Relaxed surfaces of AsHf4N4Br2 (R3m)

Miller indices refer to the conventional cell with roughly a = 3.6 Å, c = 50.5 Å. A slab's termination, or an adsorbate's site, needn't be the most stable one. Unless it was free, the lattice is the bulk crystal's, which may come from another functional.

A (0001) slab (1 As, 2 Br, 4 Hf and 4 N atoms), relaxed in r2SCAN+D4:
11
Lattice="3.5757 0 0 -1.7878 3.0966 0 0 0 28.4512" pbc="T T F"
Br 0 0 7.498
Hf 1.788 1.032 9.486
N 0 2.064 9.923
N 1.788 1.032 11.66
Hf 0 2.064 12.1
As 0 0 14.226
Hf 0 2.064 16.352
N 1.788 1.032 16.792
N 0 2.064 18.529
Hf 1.788 1.032 18.965
Br 0 0 20.953
